Relaxed structures from a DFT study of one Pt atom on free-standing graphene with a six-atom hole (one ring)

They can include metastable forms and reference structures, such as a clean host or a free molecule. Learned potentials proposed many of the starting structures, and made any amorphous part.

A slab (C66Pt), relaxed in r2SCAN+rVV10:
67
Lattice="14.7285 0 0 -7.3642 12.7552 0 0 0 14" pbc="T T F"
Pt 13.701 -0.001 0.015
C 6.106 0.71 0.04
C 8.545 0.708 0.019
C 10.983 0.71 0.007
C 12.231 1.341 0.009
C 4.884 1.428 0.047
C 7.327 1.419 0.029
C 9.771 1.421 0.012
C 2.506 1.471 0.049
C 2.443 2.842 0.04
C 4.888 2.844 0.04
C 7.336 2.843 0.027
C 9.789 2.83 0.014
C 12.259 2.754 0.012
C -0.008 2.901 0.024
C -1.242 3.497 0.017
C 1.21 3.544 0.03
C 8.563 3.548 0.02
C 11.032 3.5 0.014
C 3.673 3.559 0.038
C 6.118 3.556 0.032
C -1.243 4.936 0.02
C 11.032 4.931 0.019
C 1.21 4.97 0.026
C 3.668 4.981 0.029
C 6.118 4.973 0.027
C 8.566 4.96 0.022
C -2.474 5.645 0.022
C -0.022 5.656 0.023
C 2.442 5.686 0.025
C 4.891 5.692 0.026
C 7.343 5.675 0.024
C 9.807 5.652 0.023
C -2.473 7.064 0.029
C -0.022 7.081 0.024
C 2.443 7.104 0.02
C 4.891 7.111 0.02
C 7.342 7.1 0.024
C 9.806 7.071 0.03
C -3.697 7.775 0.035
C -1.246 7.784 0.03
C 1.202 7.796 0.021
C 3.668 7.826 0.017
C 6.121 7.82 0.02
C 8.574 7.787 0.03
C -3.692 9.197 0.044
C -1.246 9.2 0.035
C 1.198 9.208 0.02
C 8.574 9.212 0.036
C 3.667 9.255 0.013
C 6.122 9.259 0.019
C -4.921 9.914 0.046
C -2.476 9.913 0.045
C -0.028 9.913 0.029
C 2.425 9.926 0.014
C 7.356 9.856 0.028
C 4.895 10.002 0.012
C -2.48 11.328 0.049
C -0.037 11.337 0.03
C 2.407 11.335 0.011
C 4.867 11.414 0.009
C -1.258 12.047 0.042
C 1.181 12.049 0.019
C 3.618 12.046 0.007
C 3.649 0.715 0.053
C -4.859 11.286 0.053
C -3.715 12.042 0.055

A slab (C66Pt, net moment 1 μB), relaxed in r2SCAN+rVV10:
67
Lattice="14.7285 0 0 -7.3642 12.7552 0 0 0 14" pbc="T T F"
C 3.629 0.701 0.018
C 6.121 0.698 0.019
C 8.605 0.698 0.019
C 11.097 0.7 0.018
C 4.884 1.405 0.017
C 7.362 1.401 0.019
C 9.841 1.406 0.018
C 2.498 1.48 0.015
C 12.229 1.48 0.015
C 2.448 2.848 0.012
C 4.898 2.821 0.016
C 7.363 2.818 0.017
C 9.828 2.821 0.016
C 12.279 2.848 0.013
C -0.001 2.944 0.011
C 3.683 3.549 0.013
C 6.133 3.526 0.016
C 8.592 3.526 0.017
C -1.222 3.569 0.011
C 1.22 3.569 0.01
C 11.042 3.551 0.014
C 6.134 4.938 0.017
C 8.592 4.939 0.017
C -1.226 4.991 0.011
C 1.224 4.99 0.011
C 3.681 4.966 0.014
C 11.045 4.965 0.014
C 7.362 5.642 0.018
C -2.46 5.688 0.013
C -0.002 5.697 0.011
C 2.459 5.688 0.013
C 4.908 5.659 0.016
C 9.817 5.661 0.017
C -2.463 7.102 0.016
C -0.001 7.115 0.014
C 2.461 7.101 0.015
C 4.91 7.073 0.019
C 7.363 7.053 0.021
C 9.815 7.073 0.019
C -3.698 7.804 0.019
C -1.233 7.817 0.016
C 1.231 7.816 0.016
C 3.694 7.803 0.018
C 6.143 7.765 0.021
C 8.583 7.765 0.022
C -3.709 9.225 0.021
C -1.238 9.23 0.019
C 1.237 9.23 0.019
C 3.707 9.225 0.021
C 6.146 9.171 0.023
C 8.579 9.173 0.023
C -4.948 9.935 0.023
C -2.482 9.93 0.02
C -0.002 9.932 0.02
C 2.48 9.931 0.02
C 4.945 9.931 0.022
C 7.363 9.867 0.024
C -5.083 11.344 0.022
C -2.523 11.341 0.021
C -0.002 11.346 0.02
C 2.52 11.341 0.021
C 5.083 11.345 0.022
Pt 7.356 11.748 0.023
C -3.809 12.022 0.02
C -1.259 12.042 0.02
C 1.256 12.042 0.02
C 3.805 12.023 0.02

A slab (C66Pt, net moment 1 μB), relaxed in r2SCAN+rVV10:
67
Lattice="14.7285 0 0 -7.3642 12.7552 0 0 0 14" pbc="T T F"
C 3.554 0.743 0.025
C 6.102 0.724 0.024
C 8.618 0.724 0.024
C 11.168 0.744 0.024
Pt 0.004 1.018 0.03
C 2.276 1.421 0.031
C 4.838 1.425 0.028
C 7.36 1.42 0.026
C 9.881 1.425 0.027
C 12.441 1.422 0.03
C 2.413 2.835 0.038
C 4.879 2.835 0.033
C 7.361 2.834 0.031
C 9.841 2.835 0.033
C 12.307 2.831 0.038
C -0.004 2.899 0.042
C 3.652 3.541 0.037
C 6.122 3.536 0.033
C 8.597 3.536 0.033
C 11.067 3.541 0.037
C -1.22 3.593 0.043
C 1.213 3.595 0.043
C 6.128 4.95 0.032
C 8.592 4.949 0.033
C -1.224 5.001 0.044
C 1.216 5.001 0.044
C 3.664 4.963 0.037
C 11.056 4.962 0.038
C -2.456 5.693 0.039
C -0.004 5.713 0.043
C 2.449 5.693 0.039
C 4.898 5.665 0.032
C 7.359 5.651 0.03
C 9.821 5.664 0.033
C -2.459 7.105 0.033
C -0.004 7.124 0.036
C 2.451 7.107 0.032
C 4.9 7.078 0.025
C 7.36 7.068 0.023
C 9.819 7.078 0.026
C -3.686 7.8 0.026
C -1.234 7.827 0.031
C 1.225 7.828 0.031
C 3.678 7.8 0.024
C 6.135 7.776 0.019
C 8.585 7.775 0.02
C -3.683 9.215 0.019
C -1.233 9.24 0.023
C 1.225 9.24 0.023
C 3.676 9.217 0.017
C 6.139 9.197 0.012
C 8.58 9.197 0.013
C 7.36 9.821 0.008
C -4.92 9.918 0.013
C -2.469 9.944 0.019
C -0.004 9.948 0.021
C 2.461 9.945 0.018
C 4.911 9.918 0.012
C -4.871 11.286 0.013
C 4.861 11.286 0.012
C -2.482 11.36 0.018
C -0.003 11.365 0.019
C 2.474 11.361 0.017
C -3.739 12.066 0.018
C -1.247 12.068 0.02
C 1.238 12.067 0.019
C 3.73 12.065 0.017

A slab (C66Pt, net moment 1 μB), relaxed in r2SCAN+rVV10:
67
Lattice="14.7285 0 0 -7.3642 12.7552 0 0 0 14" pbc="T T F"
Pt 13.87 0.498 0.014
C 3.701 0.691 0.014
C 6.151 0.701 0.022
C 8.592 0.711 0.025
C 11.03 0.732 0.021
C 2.539 1.42 0.011
C 4.926 1.411 0.019
C 7.366 1.417 0.025
C 9.807 1.432 0.024
C 12.237 1.438 0.019
C -0.069 2.676 0.016
C 2.432 2.789 0.014
C 4.903 2.826 0.02
C 7.355 2.837 0.025
C 9.8 2.845 0.026
C 12.244 2.837 0.021
C 1.153 3.443 0.016
C -1.226 3.499 0.019
C 3.669 3.524 0.017
C 6.13 3.544 0.023
C 11.027 3.546 0.024
C 8.578 3.55 0.026
C -1.219 4.926 0.021
C 1.207 4.895 0.017
C 3.676 4.947 0.018
C 6.132 4.962 0.022
C 8.584 4.966 0.025
C 11.044 4.958 0.025
C -2.445 5.647 0.023
C 0.005 5.636 0.019
C 2.444 5.64 0.017
C 4.903 5.672 0.019
C 7.359 5.673 0.023
C 9.82 5.667 0.025
C -2.435 7.065 0.022
C 0.02 7.063 0.02
C 2.471 7.076 0.018
C 4.917 7.097 0.018
C 7.368 7.095 0.02
C 9.832 7.077 0.022
C -3.66 7.776 0.02
C -1.203 7.775 0.021
C 1.245 7.784 0.019
C 3.702 7.818 0.018
C 6.147 7.814 0.018
C 8.604 7.783 0.019
C -3.646 9.192 0.017
C -1.194 9.192 0.02
C 1.257 9.205 0.02
C 8.615 9.204 0.014
C 3.728 9.262 0.018
C 6.164 9.254 0.014
C 7.404 9.845 0.012
C -4.878 9.908 0.013
C -2.422 9.901 0.018
C 0.029 9.909 0.021
C 2.485 9.932 0.02
C 4.958 10.034 0.016
C -4.808 11.279 0.01
C -2.42 11.316 0.017
C 0.028 11.331 0.022
C 2.489 11.347 0.021
C 5.012 11.476 0.016
C -3.655 12.025 0.013
C -1.2 12.036 0.021
C 1.251 12.048 0.023
C 3.721 12.066 0.019

A slab (C66Pt, net moment 1 μB), relaxed in r2SCAN+rVV10:
67
Lattice="14.7285 0 0 -7.3642 12.7552 0 0 0 14" pbc="T T F"
C 3.697 0.732 7.019
C 6.151 0.719 6.996
C 8.603 0.706 6.979
C 11.073 0.687 6.981
C 12.361 1.276 6.993
C 4.931 1.439 7.009
C 7.377 1.424 6.988
C 9.838 1.406 6.981
C 2.546 1.476 7.029
C 12.311 2.717 7.002
C 2.476 2.847 7.028
C 7.381 2.846 6.992
C 9.836 2.821 6.988
C 0.028 2.909 7.025
C 4.93 2.853 7.01
C -1.212 3.498 7.015
C 1.238 3.549 7.027
C 8.607 3.548 6.991
C 11.078 3.491 6.997
C 3.705 3.561 7.018
C 6.157 3.563 7
C -1.23 4.938 7.013
C 11.053 4.936 7.002
C 1.227 4.97 7.019
C 3.691 4.979 7.011
C 6.148 4.98 6.999
C 8.597 4.97 6.995
C -2.461 5.656 7.007
C -0.011 5.657 7.013
C 2.455 5.676 7.01
C 4.914 5.687 7.001
C 7.37 5.692 6.996
C 9.822 5.677 6.999
C -2.473 7.081 7.005
C -0.018 7.08 7.003
C 2.441 7.085 6.997
C 4.905 7.106 6.993
C 7.356 7.119 6.995
C 9.795 7.115 7.002
C -3.703 7.807 7.004
C -1.246 7.791 7.002
C 1.204 7.786 6.994
C 3.665 7.794 6.988
C 6.131 7.828 6.991
C 8.556 7.859 6.999
C -3.708 9.231 7.005
C -1.248 9.21 6.996
C 1.2 9.203 6.983
C 3.648 9.207 6.978
C 6.122 9.254 6.988
C 8.504 9.313 7.002
C -2.476 9.928 7.001
C -0.025 9.916 6.986
C 2.421 9.908 6.975
C 4.863 9.913 6.979
C -4.947 9.967 7.008
C 7.279 10.08 6.995
C -4.838 11.337 7.015
C -2.451 11.343 7.003
C -0.012 11.338 6.983
C 2.428 11.321 6.971
C 4.858 11.315 6.979
C 1.213 12.042 6.975
C 3.649 12.021 6.973
C -3.678 12.064 7.013
C -1.227 12.054 6.993
Pt 6.491 12.249 6.995

A slab (C66Pt, net moment 1 μB), relaxed in r2SCAN+rVV10:
67
Lattice="14.7285 0 0 -7.3642 12.7552 0 0 0 14" pbc="T T F"
C 3.651 0.681 7.002
C 6.122 0.699 7.002
C 8.573 0.711 7
C 11.028 0.723 7
C 2.361 1.271 7.002
C 4.883 1.4 7.003
C 7.344 1.416 7.001
C 9.792 1.431 7
C 12.18 1.468 7.001
C 2.414 2.712 7.005
C 4.887 2.815 7.003
C 7.343 2.838 7
C 9.794 2.846 6.999
C 12.25 2.839 7.001
C -0.031 2.902 7.005
C -1.243 3.543 7.002
C 1.208 3.493 7.005
C 3.644 3.485 7.004
C 6.115 3.542 7.002
C 8.566 3.555 6.999
C 11.018 3.555 6.999
C 1.225 4.932 7.004
C 3.67 4.929 7.003
C -1.232 4.964 7.001
C 6.128 4.963 7
C 8.575 4.972 6.997
C 11.032 4.971 6.997
C 2.455 5.65 7.003
C -2.46 5.67 6.998
C 0.004 5.652 7.002
C 4.901 5.671 7.001
C 7.352 5.684 6.997
C 9.807 5.682 6.996
C -2.448 7.08 6.997
C 0.013 7.074 7.001
C 2.469 7.075 7.002
C 4.928 7.107 6.999
C 7.368 7.111 6.996
C 9.817 7.099 6.995
C -3.672 7.789 6.996
C -1.212 7.781 6.999
C 1.24 7.785 7.001
C 3.696 7.8 6.999
C 8.591 7.821 6.994
C 6.166 7.852 6.996
C -3.655 9.201 6.996
C -1.206 9.197 6.999
C 1.242 9.203 7
C 3.703 9.223 6.998
C 8.598 9.248 6.995
C 6.219 9.304 6.995
C -4.872 9.91 6.996
C -2.428 9.902 6.998
C 0.017 9.91 7
C 2.469 9.921 6.999
C 4.94 9.958 6.996
C 7.441 10.071 6.995
C -4.865 11.309 6.998
C -2.434 11.315 6.999
C 0.006 11.331 7
C 2.447 11.336 6.998
C 4.833 11.327 6.996
C -3.657 12.015 7
C -1.22 12.036 7
C 1.222 12.047 7
C 3.672 12.056 6.998
Pt -6.496 12.251 6.998
